Relaxed structures from a DFT study of the Si vacancy at the Si core of the basal 90° Shockley partial in SiC (P63mc)

They can include metastable forms and reference structures, such as a clean host or a free molecule. Learned potentials proposed many of the starting structures, and made any amorphous part.

The defect in the dipole's cell (C448Si447, charge -1, net moment 1 μB), relaxed in r2SCAN:
895
Lattice="19.5304 -20.1947 -1.4829 17.7455 20.1947 1.5496 0 0 12.3107" pbc="T T T"
C 7.005 -2.979 -0.083
Si 5.324 -2.254 -0.101
C 19.09 -17.968 -0.027
Si 20.888 -17.347 -0.03
C 20.979 -15.452 -0.006
C 15.693 -15.413 0
Si 17.46 -14.797 0.001
Si 22.771 -14.83 -0.002
C 17.501 -12.902 0.019
C 22.812 -12.925 0.023
Si 15.738 -12.269 0.021
Si 21.039 -12.288 0.023
Si 26.387 -12.319 0.045
C 10.429 -10.411 0.028
C 15.738 -10.388 0.038
C 21.051 -10.392 0.04
C 26.397 -10.404 0.05
Si 13.963 -9.774 0.037
Si 19.271 -9.759 0.042
Si 24.617 -9.754 0.047
C 8.646 -7.949 0.007
C 29.967 -7.831 0.05
Si 10.419 -7.355 0.039
C 31.793 -5.308 0.021
Si 6.929 -4.852 -0.032
Si 28.176 -4.595 0.042
C 33.696 -2.795 -0.002
C 28.159 -2.655 0.023
Si 31.912 -2.126 -0.012
C 13.941 -7.894 0.053
C 19.25 -7.862 0.059
C 24.612 -7.839 0.06
Si 15.697 -7.255 0.061
Si 21.023 -7.232 0.062
Si 26.395 -7.187 0.061
C 10.41 -5.505 0.063
C 15.646 -5.371 0.083
C 20.971 -5.341 0.08
C 26.379 -5.273 0.072
Si 12.138 -4.817 0.085
Si 17.395 -4.726 0.086
Si 22.742 -4.696 0.083
C 12.083 -2.931 0.131
C 17.283 -2.833 0.107
C 22.634 -2.803 0.105
Si 15.487 -2.218 0.12
Si 20.811 -2.19 0.104
Si 26.284 -2.096 0.112
C 15.266 -0.332 0.147
C 20.611 -0.307 0.119
Si 18.798 0.322 0.117
Si 24.189 0.375 0.131
Si 10.318 -2.407 0.157
C 26.107 -0.211 0.199
Si 13.436 0.279 0.195
C 9.897 -0.573 0.454
C 8.306 -0.559 1.102
C 4.426 -2.875 1.45
Si 7.885 -2.392 1.442
C 2.918 -0.318 1.417
Si 4.748 0.291 1.369
C 4.932 2.182 1.432
Si 6.773 2.765 1.439
Si 18.238 -17.33 1.518
C 23.653 -15.474 1.533
C 18.328 -15.438 1.536
Si 14.835 -14.767 1.54
Si 20.107 -14.812 1.537
Si 7.764 -7.35 1.539
C 7.775 -5.493 1.522
C 30.991 -2.773 1.541
Si 2.7 -2.213 1.454
Si 34.641 -2.177 1.531
Si 29.202 -2.05 1.519
C 29.708 -0.275 1.541
C 34.844 -0.284 1.494
Si 36.655 0.336 1.505
Si 31.388 0.415 1.467
C 31.593 2.294 1.534
Si 33.351 2.892 1.533
Si 28.206 3.02 1.529
C 6.818 4.673 1.494
C 12.206 9.776 1.55
Si 10.428 10.435 1.542
C 15.794 12.313 1.53
C 21.097 12.283 1.535
Si 17.578 12.935 1.528
Si 22.868 12.886 1.536
Si 12.232 12.981 1.525
C 17.633 14.828 1.508
C 22.903 14.764 1.513
Si 14.075 15.499 1.505
Si 19.423 15.454 1.503
C 19.538 17.351 1.472
Si 17.79 17.999 1.475
C 25.486 -12.95 1.577
C 14.86 -12.883 1.558
C 20.151 -12.912 1.558
Si 13.093 -12.265 1.559
Si 18.382 -12.28 1.56
Si 23.71 -12.299 1.568
C 13.089 -10.397 1.573
C 18.389 -10.391 1.578
C 23.723 -10.394 1.582
Si 11.313 -9.803 1.569
Si 16.613 -9.76 1.58
Si 21.941 -9.756 1.582
Si 27.289 -9.753 1.592
C 11.301 -7.94 1.579
C 16.589 -7.87 1.597
C 21.927 -7.853 1.598
C 27.293 -7.828 1.597
Si 13.054 -7.294 1.594
Si 18.353 -7.241 1.601
Si 23.707 -7.213 1.601
Si 29.076 -7.177 1.59
C 13.019 -5.42 1.619
C 18.297 -5.353 1.62
C 23.668 -5.314 1.616
C 29.088 -5.253 1.581
Si 9.539 -4.917 1.603
Si 14.753 -4.749 1.627
Si 20.058 -4.713 1.622
Si 30.916 -4.662 1.567
Si 25.45 -4.648 1.616
C 19.944 -2.821 1.64
C 25.368 -2.746 1.64
Si 18.137 -2.201 1.645
Si 23.518 -2.161 1.641
Si 21.48 0.337 1.645
C 10.514 2.084 1.648
C 15.952 2.202 1.644
C 21.283 2.226 1.627
C 26.463 2.384 1.642
Si 12.31 2.768 1.645
Si 17.718 2.835 1.631
Si 23.028 2.867 1.623
C 12.241 4.67 1.602
C 17.625 4.725 1.605
C 22.941 4.753 1.598
C 28.181 4.89 1.575
Si 8.626 5.284 1.56
Si 14.027 5.33 1.6
Si 19.392 5.362 1.6
Si 24.689 5.415 1.584
Si 29.949 5.46 1.554
C 8.636 7.215 1.554
C 13.995 7.238 1.577
C 19.345 7.256 1.579
C 24.653 7.292 1.574
C 29.958 7.334 1.571
Si 12.206 7.863 1.568
Si 17.564 7.879 1.576
Si 22.879 7.888 1.575
Si 28.182 7.922 1.57
C 17.55 9.771 1.556
C 22.858 9.763 1.562
Si 15.775 10.41 1.55
Si 21.091 10.394 1.555
Si 26.398 10.38 1.567
C 9.554 -3.086 1.667
C 14.654 -2.856 1.657
Si 12.87 -2.259 1.679
C 17.94 -0.316 1.657
C 23.314 -0.278 1.658
Si 16.123 0.309 1.675
C 12.583 -0.376 1.761
Si 26.747 0.553 1.837
Si 10.708 0.185 1.892
Si 7.486 0.206 2.749
C 5.61 -0.361 2.88
Si 28.876 0.581 2.877
Si 6.929 -4.852 3.046
C 7.004 -2.978 2.994
Si 5.323 -2.254 2.977
C 32.243 -0.255 3.013
Si 2.055 0.321 2.964
Si 34.025 0.355 3.045
C 7.682 2.103 2.969
C 2.231 2.212 2.987
Si 4.047 2.824 2.98
Si 5.927 5.329 3.035
C 14.961 14.847 3.045
C 20.281 14.809 3.046
Si 22.062 15.422 3.042
Si 16.763 15.47 3.043
C 16.873 17.368 3.018
C 19.098 -17.968 3.055
Si 20.892 -17.346 3.05
C 20.981 -15.452 3.073
C 15.691 -15.417 3.075
Si 17.461 -14.798 3.078
Si 22.772 -14.83 3.077
C 17.5 -12.903 3.096
C 22.813 -12.924 3.101
Si 15.736 -12.271 3.098
Si 21.04 -12.287 3.101
Si 26.387 -12.319 3.123
C 10.43 -10.407 3.107
C 15.737 -10.39 3.115
C 21.051 -10.392 3.118
C 26.397 -10.403 3.128
Si 13.963 -9.773 3.115
Si 19.272 -9.759 3.12
Si 24.617 -9.752 3.125
C 8.646 -7.949 3.084
C 13.942 -7.894 3.131
C 19.251 -7.862 3.137
C 24.613 -7.837 3.137
C 29.97 -7.833 3.129
Si 10.419 -7.355 3.117
Si 15.697 -7.255 3.139
Si 21.023 -7.23 3.14
Si 26.397 -7.182 3.137
C 10.41 -5.505 3.141
C 26.381 -5.264 3.148
C 31.805 -5.321 3.109
Si 28.176 -4.58 3.114
C 33.723 -2.809 3.08
C 28.164 -2.617 3.086
Si 31.953 -2.139 3.063
C 34.206 2.246 3.066
C 29.026 2.422 3.083
Si 9.546 2.69 3.139
Si 30.775 2.96 3.07
C 9.529 4.623 3.118
C 14.944 4.709 3.145
C 20.29 4.734 3.141
C 25.556 4.832 3.134
C 30.819 4.834 3.09
Si 11.323 5.294 3.131
Si 16.72 5.352 3.14
Si 22.048 5.376 3.134
Si 27.308 5.477 3.102
C 11.312 7.217 3.109
C 16.676 7.251 3.118
C 22.003 7.264 3.117
C 27.296 7.34 3.112
Si 9.531 7.862 3.094
Si 14.888 7.873 3.113
Si 20.227 7.881 3.115
Si 25.524 7.912 3.113
C 9.536 9.783 3.082
C 14.882 9.773 3.092
C 20.208 9.766 3.097
C 25.51 9.776 3.106
Si 13.103 10.418 3.085
Si 18.438 10.404 3.091
Si 23.738 10.385 3.099
C 13.12 12.331 3.067
C 18.453 12.301 3.071
C 23.736 12.26 3.08
Si 20.23 12.919 3.069
Si 14.912 12.95 3.065
C 15.646 -5.371 3.161
C 20.971 -5.339 3.157
Si 12.138 -4.817 3.162
Si 17.395 -4.725 3.163
Si 22.742 -4.693 3.158
C 12.083 -2.931 3.209
C 17.284 -2.832 3.184
C 22.634 -2.798 3.176
Si 10.318 -2.407 3.235
Si 15.488 -2.217 3.197
Si 20.811 -2.187 3.177
Si 26.242 -2.079 3.188
C 15.267 -0.332 3.224
C 20.616 -0.303 3.183
Si 18.8 0.323 3.187
Si 24.1 0.367 3.235
C 13.254 2.171 3.197
C 18.626 2.214 3.171
C 23.888 2.256 3.176
Si 15.031 2.817 3.179
Si 20.382 2.847 3.163
Si 25.594 2.967 3.16
C 25.893 -0.222 3.319
Si 13.437 0.279 3.272
C 9.897 -0.573 3.531
C 8.306 -0.559 4.179
C 29.622 -0.189 4.445
Si 4.746 0.291 4.448
C 4.425 -2.874 4.528
Si 7.885 -2.391 4.52
Si 2.698 -2.213 4.533
C 2.913 -0.318 4.497
Si 31.408 0.39 4.536
C 4.93 2.182 4.511
Si 6.773 2.765 4.517
C 17.986 19.894 4.528
Si 18.236 -17.331 4.597
C 23.653 -15.474 4.612
C 18.326 -15.439 4.613
Si 14.832 -14.772 4.616
Si 20.105 -14.813 4.615
C 14.858 -12.887 4.634
C 20.15 -12.913 4.635
Si 13.092 -12.266 4.636
Si 18.381 -12.281 4.638
Si 23.71 -12.299 4.645
Si 11.313 -9.802 4.648
Si 7.764 -7.35 4.617
C 7.775 -5.493 4.6
Si 30.916 -4.658 4.643
C 30.989 -2.758 4.615
Si 34.653 -2.181 4.613
Si 29.201 -2.044 4.586
C 34.871 -0.288 4.59
Si 36.668 0.335 4.592
C 31.591 2.282 4.601
Si 33.358 2.887 4.607
Si 28.176 3.033 4.618
C 6.818 4.673 4.572
C 28.182 4.883 4.635
Si 8.626 5.284 4.638
Si 29.951 5.46 4.629
C 8.636 7.215 4.632
C 29.956 7.331 4.646
Si 12.206 7.863 4.646
Si 28.181 7.928 4.648
C 12.207 9.775 4.627
C 17.551 9.771 4.634
C 22.856 9.766 4.64
Si 10.429 10.434 4.621
Si 15.775 10.409 4.628
Si 21.089 10.396 4.633
Si 26.397 10.381 4.645
C 15.794 12.312 4.608
C 21.095 12.284 4.613
Si 17.578 12.934 4.606
Si 22.868 12.887 4.614
Si 12.237 12.974 4.607
C 17.633 14.827 4.585
C 22.902 14.765 4.591
Si 14.087 15.49 4.585
Si 19.424 15.453 4.58
C 19.54 17.351 4.55
Si 17.792 17.998 4.553
C 25.486 -12.95 4.654
C 13.089 -10.398 4.65
C 18.388 -10.391 4.655
C 23.723 -10.394 4.66
Si 16.613 -9.761 4.657
Si 21.941 -9.757 4.66
Si 27.29 -9.752 4.669
C 11.302 -7.939 4.657
C 16.589 -7.87 4.675
C 21.927 -7.853 4.676
C 27.293 -7.826 4.674
Si 13.054 -7.294 4.672
Si 18.353 -7.24 4.679
Si 23.706 -7.212 4.678
Si 29.077 -7.175 4.665
C 13.019 -5.42 4.697
C 18.298 -5.352 4.698
C 23.664 -5.314 4.694
C 29.088 -5.245 4.654
Si 9.539 -4.917 4.681
Si 14.754 -4.749 4.704
Si 20.058 -4.712 4.699
Si 25.445 -4.649 4.694
C 9.554 -3.086 4.745
C 14.655 -2.856 4.735
C 19.945 -2.818 4.716
C 25.354 -2.752 4.719
Si 18.137 -2.2 4.722
Si 23.499 -2.158 4.722
C 17.944 -0.314 4.732
Si 21.445 0.337 4.734
C 10.514 2.084 4.726
C 15.953 2.202 4.722
C 21.264 2.227 4.709
C 26.44 2.393 4.707
Si 12.311 2.768 4.723
Si 17.719 2.835 4.709
Si 23.004 2.873 4.705
C 12.242 4.67 4.68
C 17.627 4.724 4.683
C 22.931 4.758 4.68
Si 14.027 5.33 4.678
Si 19.394 5.361 4.678
Si 24.673 5.432 4.667
C 13.995 7.238 4.654
C 19.346 7.256 4.657
C 24.646 7.303 4.655
Si 17.564 7.878 4.653
Si 22.874 7.892 4.654
Si 12.87 -2.259 4.757
C 12.584 -0.376 4.839
C 23.241 -0.28 4.756
Si 16.125 0.31 4.751
Si 26.639 0.545 4.921
Si 10.709 0.186 4.969
Si 7.486 0.206 5.827
Si 28.823 0.556 5.917
C 5.611 -0.361 5.957
Si 2.053 0.321 6.049
C 7.683 2.103 6.046
C 19.085 -17.969 6.137
Si 20.886 -17.348 6.13
Si 6.929 -4.852 6.124
C 7.004 -2.978 6.072
Si 5.324 -2.254 6.055
Si 31.949 -2.147 6.147
C 32.229 -0.261 6.091
Si 34.017 0.353 6.123
C 2.23 2.212 6.069
C 34.202 2.243 6.144
C 29.009 2.403 6.138
Si 4.046 2.823 6.059
Si 30.766 2.949 6.139
Si 5.926 5.328 6.113
C 13.123 12.326 6.149
C 18.452 12.301 6.15
Si 14.914 12.947 6.145
Si 20.229 12.919 6.148
C 14.966 14.842 6.127
C 20.28 14.809 6.125
Si 22.061 15.423 6.121
Si 16.766 15.468 6.122
C 16.881 17.365 6.1
C 20.977 -15.453 6.151
C 15.687 -15.419 6.151
Si 17.457 -14.8 6.155
Si 22.77 -14.831 6.155
C 17.498 -12.905 6.173
C 22.812 -12.925 6.179
Si 15.735 -12.272 6.176
Si 21.038 -12.289 6.178
Si 26.387 -12.319 6.2
C 10.429 -10.411 6.184
C 15.737 -10.391 6.192
C 21.051 -10.393 6.195
C 26.397 -10.403 6.205
Si 13.963 -9.774 6.193
Si 19.271 -9.759 6.197
Si 24.617 -9.752 6.202
C 8.646 -7.95 6.162
C 13.942 -7.894 6.209
C 19.25 -7.862 6.214
C 24.612 -7.837 6.214
C 29.97 -7.833 6.205
Si 10.419 -7.355 6.195
Si 15.697 -7.255 6.216
Si 21.022 -7.231 6.217
Si 26.396 -7.184 6.215
C 10.41 -5.505 6.218
C 15.646 -5.37 6.239
C 20.969 -5.339 6.235
C 26.379 -5.266 6.224
C 31.803 -5.319 6.186
Si 12.138 -4.816 6.24
Si 17.396 -4.724 6.241
Si 22.739 -4.694 6.238
Si 28.173 -4.582 6.188
C 33.72 -2.81 6.157
C 28.159 -2.612 6.153
Si 9.546 2.69 6.216
Si 20.377 2.848 6.248
Si 25.575 2.978 6.235
C 9.529 4.623 6.196
C 14.944 4.709 6.223
C 20.288 4.735 6.223
C 25.551 4.839 6.208
C 30.814 4.825 6.162
Si 11.323 5.294 6.209
Si 16.72 5.351 6.218
Si 22.045 5.377 6.218
Si 27.306 5.475 6.177
C 11.312 7.217 6.187
C 16.676 7.25 6.195
C 22.002 7.265 6.198
C 27.297 7.336 6.185
Si 9.53 7.861 6.171
Si 14.889 7.872 6.19
Si 20.226 7.881 6.194
Si 25.523 7.912 6.193
C 9.536 9.782 6.16
C 14.883 9.772 6.171
C 20.207 9.766 6.176
C 25.51 9.775 6.185
Si 13.104 10.416 6.164
Si 18.438 10.404 6.17
Si 23.738 10.385 6.177
C 23.736 12.26 6.158
C 12.083 -2.931 6.286
C 17.285 -2.831 6.261
C 22.626 -2.8 6.259
Si 10.318 -2.407 6.312
Si 15.489 -2.217 6.275
Si 20.805 -2.186 6.259
Si 26.223 -2.083 6.261
C 15.269 -0.332 6.301
C 20.601 -0.302 6.276
Si 13.438 0.279 6.35
Si 18.793 0.323 6.273
Si 24.055 0.366 6.315
C 13.255 2.171 6.274
C 18.622 2.214 6.253
C 23.875 2.257 6.25
Si 15.032 2.817 6.257
C 25.829 -0.231 6.394
C 9.897 -0.573 6.609
C 8.306 -0.559 7.257
C 29.617 -0.217 7.449
Si 4.748 0.291 7.525
C 4.426 -2.875 7.606
Si 7.885 -2.391 7.598
Si 2.699 -2.213 7.612
C 2.917 -0.318 7.575
Si 31.379 0.389 7.609
C 4.931 2.181 7.589
Si 6.774 2.765 7.595
C 6.818 4.673 7.65
C 19.538 17.352 7.631
Si 17.79 17.998 7.636
C 17.981 19.894 7.62
Si 18.218 -17.334 7.678
C 23.652 -15.475 7.689
C 18.319 -15.441 7.692
Si 14.828 -14.772 7.694
Si 20.101 -14.815 7.693
C 25.486 -12.951 7.732
C 14.858 -12.887 7.712
C 20.148 -12.914 7.713
Si 13.092 -12.268 7.715
Si 18.38 -12.283 7.716
Si 23.709 -12.3 7.723
C 13.089 -10.399 7.728
C 18.388 -10.392 7.732
C 23.723 -10.395 7.737
Si 11.314 -9.804 7.726
Si 16.613 -9.761 7.734
Si 21.94 -9.758 7.738
Si 27.289 -9.753 7.747
C 11.302 -7.941 7.734
Si 7.765 -7.351 7.695
Si 13.054 -7.295 7.749
Si 29.075 -7.178 7.741
C 7.776 -5.493 7.678
C 29.084 -5.252 7.726
Si 30.91 -4.66 7.721
C 30.978 -2.764 7.693
Si 34.634 -2.178 7.699
Si 29.188 -2.065 7.66
C 34.821 -0.283 7.689
Si 36.644 0.336 7.681
C 31.582 2.279 7.668
Si 33.347 2.885 7.682
Si 28.167 3.033 7.687
C 28.182 4.881 7.703
Si 8.626 5.284 7.716
Si 29.95 5.458 7.705
C 8.636 7.214 7.71
C 13.995 7.238 7.732
C 19.345 7.256 7.736
C 24.65 7.296 7.737
C 29.956 7.329 7.721
Si 12.206 7.863 7.724
Si 17.564 7.879 7.732
Si 22.877 7.89 7.735
Si 28.181 7.923 7.726
C 12.207 9.775 7.706
C 17.55 9.771 7.712
C 22.857 9.764 7.718
Si 10.428 10.434 7.697
Si 15.775 10.409 7.707
Si 21.09 10.395 7.711
Si 26.398 10.38 7.723
C 15.794 12.312 7.689
C 21.096 12.283 7.691
Si 17.578 12.934 7.686
Si 22.868 12.887 7.692
Si 12.236 12.975 7.684
C 17.633 14.828 7.667
C 22.902 14.764 7.668
Si 14.086 15.489 7.663
Si 19.423 15.454 7.66
C 16.589 -7.87 7.752
C 21.925 -7.854 7.753
C 27.292 -7.829 7.751
Si 18.353 -7.241 7.756
Si 23.704 -7.215 7.756
C 13.019 -5.42 7.775
C 18.297 -5.352 7.776
C 23.661 -5.318 7.771
Si 9.539 -4.917 7.758
Si 14.754 -4.749 7.782
Si 20.058 -4.713 7.778
Si 25.441 -4.656 7.771
C 9.554 -3.086 7.822
C 14.655 -2.856 7.812
C 19.944 -2.819 7.798
C 25.344 -2.759 7.794
Si 12.87 -2.259 7.834
Si 18.137 -2.2 7.802
Si 23.495 -2.16 7.803
C 17.94 -0.315 7.816
Si 16.123 0.309 7.832
Si 21.447 0.336 7.824
C 10.514 2.084 7.804
C 15.952 2.202 7.801
C 21.27 2.227 7.793
C 26.428 2.403 7.763
Si 12.311 2.768 7.801
Si 17.718 2.835 7.789
Si 23.014 2.871 7.793
C 12.242 4.67 7.758
C 17.625 4.725 7.762
C 22.936 4.756 7.762
Si 14.027 5.33 7.756
Si 19.392 5.362 7.758
Si 24.681 5.422 7.756
C 12.584 -0.376 7.916
C 23.245 -0.281 7.856
Si 26.616 0.551 7.94
Si 10.709 0.185 8.047
Si 7.487 0.206 8.904
Si 28.777 0.559 8.88
C 5.612 -0.361 9.034
C 7.005 -2.979 9.15
Si 5.325 -2.254 9.132
Si 2.054 0.32 9.123
C 7.683 2.103 9.124
C 2.23 2.211 9.145
Si 4.046 2.823 9.136
C 19.085 -17.969 9.209
Si 20.886 -17.347 9.205
C 20.977 -15.453 9.227
C 15.679 -15.419 9.232
Si 17.451 -14.802 9.233
Si 22.77 -14.831 9.232
C 8.647 -7.95 9.24
Si 6.93 -4.853 9.202
C 33.688 -2.792 9.24
C 28.132 -2.658 9.215
Si 31.9 -2.127 9.239
C 32.081 -0.235 9.229
Si 33.942 0.361 9.23
C 34.172 2.245 9.229
C 29.012 2.393 9.187
Si 30.755 2.952 9.21
C 30.812 4.827 9.236
Si 5.926 5.328 9.19
Si 9.53 7.862 9.249
C 9.536 9.783 9.237
C 14.881 9.773 9.249
Si 13.103 10.419 9.243
Si 18.438 10.404 9.248
C 13.12 12.332 9.229
C 18.453 12.301 9.228
C 23.737 12.259 9.236
Si 20.23 12.919 9.225
Si 14.911 12.951 9.225
C 14.96 14.848 9.209
C 20.281 14.809 9.203
Si 22.062 15.422 9.199
Si 16.761 15.471 9.202
C 16.869 17.37 9.181
C 17.498 -12.906 9.251
C 22.812 -12.925 9.256
Si 15.736 -12.271 9.254
Si 21.038 -12.289 9.256
Si 26.387 -12.32 9.278
C 10.43 -10.413 9.261
C 15.737 -10.39 9.269
C 21.05 -10.393 9.273
C 26.397 -10.404 9.282
Si 13.963 -9.775 9.27
Si 19.271 -9.76 9.275
Si 24.616 -9.755 9.28
C 13.942 -7.895 9.286
C 19.25 -7.863 9.292
C 24.61 -7.841 9.292
C 29.967 -7.831 9.283
Si 10.419 -7.355 9.273
Si 15.697 -7.255 9.294
Si 21.022 -7.232 9.295
Si 26.392 -7.189 9.293
C 10.41 -5.505 9.296
C 15.646 -5.371 9.316
C 20.97 -5.34 9.313
C 26.371 -5.277 9.301
C 31.792 -5.306 9.27
Si 12.138 -4.817 9.317
Si 17.395 -4.725 9.319
Si 22.741 -4.696 9.317
Si 28.162 -4.596 9.259
C 17.284 -2.833 9.34
C 22.632 -2.802 9.343
Si 20.808 -2.189 9.341
Si 26.231 -2.096 9.325
C 18.625 2.214 9.332
C 23.904 2.253 9.335
Si 9.546 2.69 9.294
Si 15.031 2.817 9.335
Si 20.381 2.847 9.328
Si 25.622 2.946 9.328
C 9.529 4.623 9.273
C 14.943 4.709 9.301
C 20.289 4.734 9.301
C 25.567 4.817 9.297
Si 11.323 5.294 9.287
Si 16.719 5.352 9.296
Si 22.047 5.376 9.297
Si 27.32 5.458 9.265
C 11.312 7.217 9.265
C 16.675 7.251 9.273
C 22.002 7.264 9.276
C 27.301 7.326 9.263
Si 14.888 7.873 9.268
Si 20.227 7.881 9.272
Si 25.528 7.908 9.272
C 20.208 9.766 9.253
C 25.512 9.772 9.263
Si 23.74 10.383 9.255
C 12.083 -2.931 9.364
Si 10.319 -2.407 9.39
Si 15.488 -2.217 9.353
C 15.267 -0.332 9.38
C 20.605 -0.305 9.362
Si 13.437 0.279 9.428
Si 18.795 0.322 9.355
Si 24.11 0.363 9.402
C 13.254 2.171 9.352
C 25.908 -0.234 9.473
C 9.897 -0.573 9.686
C 8.306 -0.559 10.334
C 29.07 -0.16 10.557
Si 4.748 0.291 10.602
Si 18.223 -17.332 10.749
C 4.426 -2.875 10.683
Si 7.886 -2.392 10.675
Si 2.7 -2.213 10.688
Si 29.066 -2.023 10.748
C 2.918 -0.318 10.651
C 34.836 -0.284 10.742
Si 36.649 0.336 10.745
C 4.932 2.181 10.666
Si 6.774 2.765 10.672
C 6.818 4.673 10.727
C 17.632 14.829 10.743
C 22.903 14.764 10.746
Si 14.073 15.5 10.743
Si 19.423 15.454 10.737
C 19.537 17.351 10.707
Si 17.789 17.999 10.712
C 17.983 19.893 10.692
C 23.653 -15.475 10.766
C 18.321 -15.439 10.768
Si 14.83 -14.766 10.777
Si 20.102 -14.814 10.77
C 25.486 -12.951 10.809
C 14.863 -12.88 10.791
C 20.149 -12.914 10.791
Si 13.094 -12.269 10.793
Si 18.381 -12.282 10.793
Si 23.709 -12.3 10.8
C 13.089 -10.399 10.805
C 18.388 -10.392 10.81
C 23.723 -10.396 10.815
Si 11.314 -9.805 10.803
Si 16.613 -9.761 10.812
Si 21.94 -9.757 10.815
Si 27.289 -9.754 10.825
C 11.302 -7.941 10.812
C 16.589 -7.871 10.83
C 21.926 -7.854 10.831
C 27.29 -7.83 10.829
Si 7.765 -7.35 10.772
Si 13.053 -7.295 10.827
Si 18.353 -7.241 10.834
Si 23.706 -7.215 10.834
Si 29.073 -7.177 10.82
C 7.776 -5.493 10.755
C 29.074 -5.251 10.806
Si 9.539 -4.917 10.836
Si 30.884 -4.632 10.799
C 30.915 -2.707 10.775
Si 34.634 -2.175 10.77
Si 31.141 0.451 10.766
C 26.524 2.314 10.845
C 31.531 2.303 10.766
Si 33.316 2.884 10.768
Si 28.243 2.969 10.824
C 12.241 4.67 10.835
C 17.625 4.725 10.839
C 22.94 4.755 10.837
C 28.198 4.853 10.782
Si 8.626 5.284 10.793
Si 14.027 5.33 10.833
Si 19.392 5.362 10.835
Si 24.688 5.418 10.829
Si 29.955 5.45 10.792
C 8.636 7.214 10.787
C 13.995 7.238 10.81
C 19.345 7.256 10.813
C 24.652 7.294 10.812
C 29.959 7.326 10.8
Si 12.206 7.863 10.802
Si 17.563 7.879 10.809
Si 22.879 7.888 10.811
Si 28.185 7.92 10.803
C 12.206 9.775 10.783
C 17.55 9.771 10.79
C 22.859 9.763 10.796
Si 10.428 10.435 10.775
Si 15.775 10.41 10.785
Si 21.091 10.395 10.789
Si 26.399 10.379 10.801
C 15.794 12.313 10.766
C 21.097 12.283 10.768
Si 17.578 12.935 10.763
Si 22.869 12.886 10.769
Si 12.231 12.982 10.766
C 13.019 -5.42 10.852
C 18.297 -5.353 10.854
C 23.666 -5.316 10.85
Si 14.753 -4.75 10.86
Si 20.058 -4.714 10.856
Si 25.449 -4.653 10.852
C 9.554 -3.086 10.9
C 14.654 -2.857 10.89
C 19.943 -2.822 10.876
C 25.37 -2.752 10.882
Si 12.87 -2.259 10.912
Si 18.136 -2.202 10.88
Si 23.514 -2.164 10.884
C 17.939 -0.316 10.894
C 23.284 -0.285 10.93
Si 16.122 0.309 10.91
Si 21.468 0.335 10.901
C 10.514 2.084 10.881
C 15.952 2.202 10.879
C 21.281 2.225 10.869
Si 12.31 2.768 10.878
Si 17.718 2.835 10.867
Si 23.026 2.869 10.865
C 12.583 -0.376 10.994
Si 26.926 0.469 10.957
Si 10.708 0.185 11.125
Si 7.487 0.206 11.982
C 5.612 -0.361 12.112
C 32.146 -0.239 12.225
Si 2.055 0.32 12.197
C 7.683 2.103 12.201
C 2.23 2.212 12.22
Si 4.046 2.823 12.213
Si 33.971 0.362 12.262
C 34.182 2.247 12.296
Si 30.716 2.951 12.329
C 30.825 4.842 12.33
Si 5.926 5.328 12.268
Si 27.329 5.454 12.334
C 11.312 7.217 12.342
C 27.303 7.324 12.338
Si 9.53 7.862 12.327
Si 14.888 7.873 12.346
Si 20.227 7.881 12.349
Si 25.531 7.907 12.346
C 9.535 9.783 12.315
C 14.881 9.773 12.326
C 20.208 9.766 12.331
C 25.513 9.772 12.34
Si 13.103 10.418 12.319
Si 18.439 10.404 12.325
Si 23.74 10.383 12.332
C 13.12 12.33 12.303
C 18.453 12.301 12.304
C 23.737 12.258 12.313
Si 20.23 12.918 12.303
Si 14.911 12.952 12.3
C 20.281 14.808 12.28
C 14.959 14.851 12.282
Si 22.062 15.422 12.276
Si 16.761 15.472 12.277
C 16.868 17.37 12.254
C 13.254 2.17 12.43
C 18.627 2.214 12.407
C 23.924 2.253 12.399
C 29.016 2.436 12.356
Si 9.546 2.69 12.372
Si 15.031 2.817 12.412
Si 20.384 2.847 12.4
Si 25.647 2.929 12.384
C 9.529 4.623 12.351
C 14.943 4.709 12.378
C 20.29 4.734 12.376
C 25.577 4.805 12.356
Si 11.323 5.294 12.365
Si 16.719 5.352 12.373
Si 22.048 5.375 12.37
C 16.675 7.251 12.351
C 22.003 7.263 12.352
C 17.985 19.893 13.761
